Relaxed surfaces of Ti3Sc3Hf6AsTe23 (P31m)

Miller indices refer to the conventional cell with roughly a = 13.7 Å, c = 6.8 Å. A slab's termination, or an adsorbate's site, needn't be the most stable one. Unless it was free, the lattice is the bulk crystal's, which may come from another functional.

A (0001) slab with CO2H added as an adsorbate (As2CHHf12O2Sc6Te46Ti6), relaxed in r2SCAN with the first 48 atoms held:
76
Lattice="13.684 0 0 -6.842 11.8507 0 0 0 25.3097" pbc="T T F"
Te 7.96 1.984 6.226
Te 4.58 3.965 6.226
Te 1.144 5.949 6.226
Te 7.986 5.901 6.226
Te -2.262 7.886 6.226
Te 1.118 9.866 6.226
Te 4.439 0 6.27
Te 11.487 0 6.274
Te 1.098 1.902 6.274
Te -2.219 3.844 6.27
Te 4.623 8.007 6.27
Te -5.744 9.948 6.274
Ti 2.138 0 8.022
Sc 9.138 0 7.983
Ti -1.069 1.852 8.022
Hf 5.663 1.966 7.99
Sc 2.273 3.937 7.983
Hf 9.15 3.921 7.99
Hf -1.129 5.887 7.99
Hf 5.713 5.964 7.99
Sc -4.569 7.914 7.983
Hf 2.308 7.93 7.99
Hf -1.179 9.885 7.99
Ti 5.773 9.999 8.022
As 0 0 9.368
Te 6.814 0 9.75
Te 3.353 1.888 9.711
Te 10.373 1.96 9.711
Te -0.041 3.847 9.711
Te 6.842 3.95 9.748
Te -3.407 5.901 9.75
Te 3.435 5.95 9.75
Te 0 7.9 9.748
Te 6.801 8.003 9.711
Te 3.531 9.891 9.711
Te -3.489 9.963 9.711
Te 4.444 0 13.101
Te 11.489 0 13.094
Te 1.097 1.901 13.094
Te 7.966 1.981 13.06
Te -2.222 3.848 13.101
Te 4.575 3.962 13.06
Te 1.143 5.943 13.06
Te 7.985 5.908 13.06
Te -2.267 7.889 13.06
Te 4.62 8.002 13.101
Te 1.124 9.87 13.06
Te -5.745 9.95 13.094
Ti 12.554 1.945 14.781
Hf 5.676 1.972 14.829
Sc 2.285 3.938 14.814
Hf 9.138 3.932 14.826
Hf -1.139 5.911 14.821
Hf 5.713 5.954 14.829
Hf 2.298 7.922 14.83
Sc 9.113 7.912 14.82
Hf -1.169 9.882 14.83
Ti 5.719 9.885 14.795
Ti -4.582 11.844 14.795
Sc 2.292 11.847 14.816
As 6.843 11.841 16.117
Te 3.344 1.872 16.543
Te 10.389 1.954 16.537
Te -0.039 3.847 16.532
Te 6.789 8.03 16.541
Te 3.55 9.891 16.541
Te -3.503 9.979 16.54
Te 6.816 0.001 16.586
Te 6.843 3.952 16.591
Te -3.408 5.901 16.586
Te 3.437 5.948 16.586
Te 0 7.901 16.59
C -6.727 11.719 18.135
H -0.503 1.671 18.195
O 7.337 10.724 18.669
O -0.251 0.959 18.807

A (0001) slab with CO2H added as an adsorbate (As2CHHf12O2Sc6Te46Ti6), relaxed in r2SCAN with the first 48 atoms held:
76
Lattice="13.684 0 0 -6.842 11.8507 0 0 0 25.3097" pbc="T T F"
Te 7.96 1.984 6.226
Te 4.58 3.965 6.226
Te 1.144 5.949 6.226
Te 7.986 5.901 6.226
Te -2.262 7.886 6.226
Te 1.118 9.866 6.226
Te 4.439 0 6.27
Te 11.487 0 6.274
Te 1.098 1.902 6.274
Te -2.219 3.844 6.27
Te 4.623 8.007 6.27
Te -5.744 9.948 6.274
Ti 2.138 0 8.022
Sc 9.138 0 7.983
Ti -1.069 1.852 8.022
Hf 5.663 1.966 7.99
Sc 2.273 3.937 7.983
Hf 9.15 3.921 7.99
Hf -1.129 5.887 7.99
Hf 5.713 5.964 7.99
Sc -4.569 7.914 7.983
Hf 2.308 7.93 7.99
Hf -1.179 9.885 7.99
Ti 5.773 9.999 8.022
As 0 0 9.368
Te 6.814 0 9.75
Te 3.353 1.888 9.711
Te 10.373 1.96 9.711
Te -0.041 3.847 9.711
Te 6.842 3.95 9.748
Te -3.407 5.901 9.75
Te 3.435 5.95 9.75
Te 0 7.9 9.748
Te 6.801 8.003 9.711
Te 3.531 9.891 9.711
Te -3.489 9.963 9.711
Te 4.444 0 13.101
Te 11.489 0 13.094
Te 1.097 1.901 13.094
Te 7.966 1.981 13.06
Te -2.222 3.848 13.101
Te 4.575 3.962 13.06
Te 1.143 5.943 13.06
Te 7.985 5.908 13.06
Te -2.267 7.889 13.06
Te 4.62 8.002 13.101
Te 1.124 9.87 13.06
Te -5.745 9.95 13.094
Ti 2.305 0.01 14.792
Ti -1.145 2.001 14.792
Hf 5.683 1.977 14.826
Sc 2.276 3.943 14.817
Hf 9.138 3.931 14.83
Hf -1.129 5.909 14.827
Hf 5.712 5.947 14.831
Hf 2.294 7.921 14.831
Sc 9.114 7.912 14.817
Hf -1.165 9.879 14.83
Ti 5.694 9.862 14.763
Sc 2.295 11.849 14.817
As 6.828 11.827 16.055
Te 3.353 1.881 16.528
Te 10.404 1.953 16.545
Te -0.047 3.842 16.529
Te 6.788 8.03 16.535
Te 3.56 9.893 16.535
Te -3.511 9.987 16.546
Te 6.819 -0.001 16.584
Te 6.846 3.951 16.595
Te -3.41 5.905 16.584
Te 3.435 5.95 16.587
Te -0.002 7.904 16.595
O 6.617 11.453 17.874
O 0.844 1.448 18.632
C 0.25 0.418 18.808
H 0.014 0.006 19.801

A (0001) slab with CO2H added as an adsorbate (As2CHHf12O2Sc6Te46Ti6), relaxed in r2SCAN with the first 48 atoms held:
76
Lattice="13.684 0 0 -6.842 11.8507 0 0 0 25.3097" pbc="T T F"
Te 7.96 1.984 6.226
Te 4.58 3.965 6.226
Te 1.144 5.949 6.226
Te 7.986 5.901 6.226
Te -2.262 7.886 6.226
Te 1.118 9.866 6.226
Te 4.439 0 6.27
Te 11.487 0 6.274
Te 1.098 1.902 6.274
Te -2.219 3.844 6.27
Te 4.623 8.007 6.27
Te -5.744 9.948 6.274
Ti 2.138 0 8.022
Sc 9.138 0 7.983
Ti -1.069 1.852 8.022
Hf 5.663 1.966 7.99
Sc 2.273 3.937 7.983
Hf 9.15 3.921 7.99
Hf -1.129 5.887 7.99
Hf 5.713 5.964 7.99
Sc -4.569 7.914 7.983
Hf 2.308 7.93 7.99
Hf -1.179 9.885 7.99
Ti 5.773 9.999 8.022
As 0 0 9.368
Te 6.814 0 9.75
Te 3.353 1.888 9.711
Te 10.373 1.96 9.711
Te -0.041 3.847 9.711
Te 6.842 3.95 9.748
Te -3.407 5.901 9.75
Te 3.435 5.95 9.75
Te 0 7.9 9.748
Te 6.801 8.003 9.711
Te 3.531 9.891 9.711
Te -3.489 9.963 9.711
Te 4.444 0 13.101
Te 11.489 0 13.094
Te 1.097 1.901 13.094
Te 7.966 1.981 13.06
Te -2.222 3.848 13.101
Te 4.575 3.962 13.06
Te 1.143 5.943 13.06
Te 7.985 5.908 13.06
Te -2.267 7.889 13.06
Te 4.62 8.002 13.101
Te 1.124 9.87 13.06
Te -5.745 9.95 13.094
Ti -4.818 11.83 14.618
Sc 9.154 0.01 14.811
Ti -1.134 2.01 14.797
Hf 5.685 2.017 14.798
Hf 9.143 3.922 14.809
Hf -1.107 5.901 14.81
Hf 5.716 5.956 14.824
Sc 9.104 7.84 14.799
Hf 2.287 7.913 14.801
Ti 5.664 9.836 14.786
Hf -1.117 9.915 14.762
Sc 2.4 3.901 14.943
O 3.862 2.471 15.93
As 6.654 11.781 16.091
Te 10.376 1.97 16.533
Te -0.009 3.841 16.525
Te 6.794 7.998 16.536
Te 3.498 9.887 16.528
Te 6.768 0.035 16.571
Te 6.891 3.978 16.592
Te -3.378 5.879 16.581
Te 3.447 6.026 16.586
Te -0.005 7.917 16.587
Te -3.29 9.507 16.816
C 3.851 2.481 17.281
Te -4.851 11.767 17.43
H 4.641 1.86 17.727
O 3.057 3.116 17.92
